Relaxed point defects in AlTiN2 (R-3m)

Each is one defect in a periodic cell, named by the atoms that it adds and removes. Nearby atoms may have rearranged, and its site needn't be the most stable one. Unless it was free, the lattice is the bulk crystal's, which may come from another functional.

Cd in place of one Al atom (Al24CdN50Ti25), relaxed in r2SCAN:
100
Lattice="-7.2647 -4.1943 4.8772 0 8.3885 4.8772 -7.2647 4.1943 -4.8772" pbc="T T T"
Ti -8.718 3.355 -2.442
Ti -5.812 3.355 -2.442
Ti -7.265 5.872 -2.442
N -11.621 1.679 -1.128
N -8.716 1.677 -1.136
N -5.813 1.677 -1.136
N -2.908 1.679 -1.128
N -10.17 4.196 -1.136
N -7.265 4.194 -1.134
N -4.359 4.196 -1.136
N -8.719 6.71 -1.136
N -5.81 6.71 -1.136
N -7.265 9.224 -1.128
Al -11.592 0 0
Al -8.717 0 0
Al -5.812 0 0
Al -2.937 0 0
Cd 0 0 0
Al -10.166 2.519 0.002
Al -7.265 2.521 -0.004
Al -4.363 2.519 0.002
Al -1.469 2.544 0
Al -8.714 5.031 -0.004
Al -5.816 5.031 -0.004
Al -2.906 5.034 0
Al -7.265 7.544 0.002
Al -4.359 7.549 0
Al -5.796 10.039 0
N -10.151 0.843 1.133
N -4.378 0.843 1.133
N -7.265 0.856 1.118
N -11.61 3.37 1.133
N -8.711 3.359 1.124
N -5.818 3.359 1.124
N -2.919 3.37 1.133
N -10.155 5.863 1.118
N -7.265 5.865 1.124
N -4.374 5.863 1.118
N -8.724 8.37 1.133
N -5.806 8.37 1.133
N -12.941 0.917 1.231
N -1.588 0.917 1.231
N -7.265 10.749 1.231
Ti -10.169 -0.836 2.439
Ti -7.265 -0.787 2.417
Ti -4.36 -0.836 2.439
Ti -8.707 1.695 2.439
Ti -5.822 1.695 2.439
Ti -13.074 4.194 2.439
Ti -10.15 4.194 2.439
Ti -7.265 4.194 2.439
Ti -4.379 4.194 2.439
Ti -1.456 4.194 2.439
Ti -11.579 6.685 2.417
Ti -8.707 6.693 2.439
Ti -5.822 6.693 2.439
Ti -2.951 6.685 2.417
Ti -10.169 9.225 2.439
Ti -4.36 9.225 2.439
Ti -11.579 1.704 2.46
Ti -2.951 1.704 2.46
Ti -7.265 9.176 2.46
N -7.265 -2.361 3.646
N -12.941 7.472 3.646
N -1.588 7.472 3.646
N -8.724 0.019 3.744
N -5.806 0.019 3.744
N -11.61 5.018 3.744
N -2.919 5.018 3.744
N -10.151 7.545 3.744
N -4.378 7.545 3.744
N -10.155 2.525 3.76
N -7.265 2.524 3.754
N -4.374 2.525 3.76
N -8.711 5.029 3.754
N -5.818 5.029 3.754
N -7.265 7.532 3.76
Al -5.796 -1.651 4.877
Al -7.265 0.844 4.875
Al -4.359 0.839 4.877
Al -8.714 3.358 4.882
Al -5.816 3.358 4.882
Al -2.906 3.355 4.877
Al -1.469 5.845 4.877
Al -10.166 5.869 4.875
Al -7.265 5.868 4.882
Al -4.363 5.869 4.875
N -7.265 -0.836 6.005
N -8.719 1.679 6.014
N -5.81 1.679 6.014
N -10.17 4.193 6.014
N -7.265 4.194 6.012
N -4.359 4.193 6.014
N -11.621 6.709 6.005
N -8.716 6.711 6.014
N -5.813 6.711 6.014
N -2.908 6.709 6.005
Ti -7.265 2.516 7.319
Ti -8.718 5.033 7.319
Ti -5.812 5.033 7.319

Cd in place of one Ti atom (Al25CdN50Ti24), relaxed in r2SCAN:
100
Lattice="-7.2647 -4.1943 4.8772 0 8.3885 4.8772 -7.2647 4.1943 -4.8772" pbc="T T T"
Ti -8.719 3.355 -2.438
Ti -5.811 3.355 -2.438
Ti -7.265 5.873 -2.438
N -11.627 1.676 -1.124
N -8.716 1.668 -1.15
N -5.813 1.668 -1.15
N -2.902 1.676 -1.124
N -10.178 4.2 -1.15
N -7.265 4.194 -1.142
N -4.351 4.2 -1.15
N -8.727 6.715 -1.15
N -5.803 6.715 -1.15
N -7.265 9.231 -1.124
Al -11.628 0 0
Al -8.718 0 0
Al -5.812 0 0
Al -2.902 0 0
Al 0 0 0
Al -10.181 2.51 -0.013
Al -7.265 2.517 0.002
Al -4.348 2.51 -0.013
Al -1.451 2.513 0
Al -8.717 5.033 0.002
Al -5.812 5.033 0.002
Al -2.906 5.033 0
Al -4.359 7.55 0
Al -7.265 7.562 -0.013
Al -5.814 10.07 0
N -13.08 0.837 1.132
N -10.177 0.828 1.135
N -7.265 0.837 1.133
N -4.353 0.828 1.135
N -1.449 0.837 1.132
N -8.798 3.309 1.064
N -5.731 3.309 1.064
N -11.636 3.356 1.135
N -2.893 3.356 1.135
N -10.172 5.873 1.133
N -4.357 5.873 1.133
N -7.265 5.965 1.064
N -8.724 8.4 1.135
N -5.805 8.4 1.135
N -7.265 10.91 1.132
Ti -10.181 -0.856 2.439
Ti -4.349 -0.856 2.439
Ti -7.265 -0.836 2.443
Ti -8.736 1.646 2.439
Ti -5.793 1.646 2.439
Ti -11.621 1.679 2.434
Ti -2.908 1.679 2.434
Ti -13.097 4.194 2.439
Ti -10.208 4.194 2.439
Cd -7.265 4.194 2.439
Ti -4.322 4.194 2.439
Ti -1.433 4.194 2.439
Ti -11.621 6.709 2.443
Ti -8.736 6.743 2.439
Ti -5.793 6.743 2.439
Ti -2.908 6.709 2.443
Ti -10.181 9.245 2.439
Ti -7.265 9.225 2.434
Ti -4.349 9.245 2.439
N -7.265 -2.521 3.746
N -8.724 -0.011 3.742
N -5.805 -0.011 3.742
N -10.172 2.516 3.744
N -4.357 2.516 3.744
N -11.636 5.033 3.742
N -2.893 5.033 3.742
N -13.08 7.552 3.746
N -10.177 7.561 3.742
N -7.265 7.551 3.744
N -4.353 7.561 3.742
N -1.449 7.552 3.746
N -7.265 2.424 3.813
N -8.798 5.079 3.813
N -5.731 5.079 3.813
Al -5.814 -1.681 4.877
Al -7.265 0.827 4.89
Al -4.359 0.839 4.877
Al -8.717 3.356 4.876
Al -5.812 3.356 4.876
Al -2.906 3.356 4.877
Al -10.181 5.878 4.89
Al -7.265 5.871 4.876
Al -4.348 5.878 4.89
Al -1.451 5.876 4.877
N -7.265 -0.843 6.001
N -8.727 1.674 6.027
N -5.803 1.674 6.027
N -10.178 4.188 6.027
N -7.265 4.194 6.019
N -4.351 4.188 6.027
N -11.627 6.713 6.001
N -8.716 6.721 6.027
N -5.813 6.721 6.027
N -2.902 6.713 6.001
Ti -7.265 2.515 7.315
Ti -8.719 5.034 7.315
Ti -5.811 5.034 7.315

Cd in place of one N atom (Al25CdN49Ti25), relaxed in r2SCAN:
100
Lattice="-7.2647 -4.1943 4.8772 0 8.3885 4.8772 -7.2647 4.1943 -4.8772" pbc="T T T"
Ti -8.864 3.271 -2.575
Ti -5.666 3.271 -2.575
Ti -7.265 6.041 -2.575
N -8.715 1.632 -1.105
N -5.814 1.632 -1.105
N -11.62 1.679 -1.144
N -2.909 1.679 -1.144
N -10.209 4.219 -1.105
N -4.32 4.219 -1.105
N -8.758 6.732 -1.105
N -5.771 6.732 -1.105
N -7.265 9.224 -1.144
Cd -7.265 4.194 -0.911
Al 0 0 -0.001
Al -10.166 2.519 -0.008
Al -4.363 2.519 -0.008
Al -7.265 7.545 -0.008
Al -7.265 2.147 0.13
Al -9.038 5.218 0.13
Al -5.492 5.218 0.13
N -13.067 0.844 1.101
N -10.165 0.837 1.133
N -4.364 0.837 1.133
N -1.462 0.844 1.101
N -11.622 3.361 1.133
N -8.711 3.359 1.094
N -5.819 3.359 1.094
N -2.907 3.361 1.133
N -7.265 5.864 1.094
N -8.722 8.385 1.133
N -5.808 8.385 1.133
N -7.265 10.894 1.101
N -7.265 0.72 1.205
N -10.273 5.931 1.205
N -4.256 5.931 1.205
Ti -10.211 -0.838 2.441
Ti -4.319 -0.838 2.441
Ti -11.633 1.672 2.424
Ti -2.896 1.672 2.424
Ti -13.096 4.159 2.441
Ti -7.265 4.194 2.415
Ti -1.434 4.159 2.441
Ti -7.265 9.238 2.424
Ti -10.15 9.262 2.441
Ti -4.38 9.262 2.441
Ti -7.265 -0.861 2.457
Ti -8.753 1.703 2.459
Ti -5.777 1.703 2.459
Ti -10.167 4.151 2.459
Ti -4.363 4.151 2.459
Ti -11.643 6.722 2.457
Ti -8.679 6.729 2.459
Ti -5.851 6.729 2.459
Ti -2.887 6.722 2.457
N -7.265 -2.524 3.735
N -8.711 0.002 3.737
N -5.818 0.002 3.737
N -7.265 2.521 3.737
N -11.618 5.037 3.737
N -8.714 5.031 3.737
N -5.815 5.031 3.737
N -2.911 5.037 3.737
N -10.172 7.543 3.737
N -4.358 7.543 3.737
N -13.083 7.553 3.735
N -1.447 7.553 3.735
N -10.167 2.518 3.768
N -4.362 2.518 3.768
N -7.265 7.546 3.768
Al -8.734 -1.676 4.847
Al -5.795 -1.676 4.847
Al -13.083 5.856 4.847
Al -1.446 5.856 4.847
Al -11.613 8.402 4.847
Al -2.916 8.402 4.847
Al -10.092 0.841 4.883
Al -4.438 0.841 4.883
Al -7.265 0.854 4.867
Al -11.583 3.423 4.883
Al -8.707 3.361 4.88
Al -5.822 3.361 4.88
Al -2.947 3.423 4.883
Al -10.158 5.865 4.867
Al -7.265 5.86 4.88
Al -4.372 5.865 4.867
Al -8.756 8.319 4.883
Al -5.774 8.319 4.883
N -7.265 -0.79 5.936
N -11.581 6.687 5.936
N -2.948 6.687 5.936
N -8.702 1.691 6.011
N -5.827 1.691 6.011
N -10.152 4.201 6.011
N -7.265 4.194 6.006
N -4.378 4.201 6.011
N -8.714 6.691 6.011
N -5.815 6.691 6.011
Ti -7.265 2.519 7.305
Ti -8.716 5.032 7.305
Ti -5.814 5.032 7.305
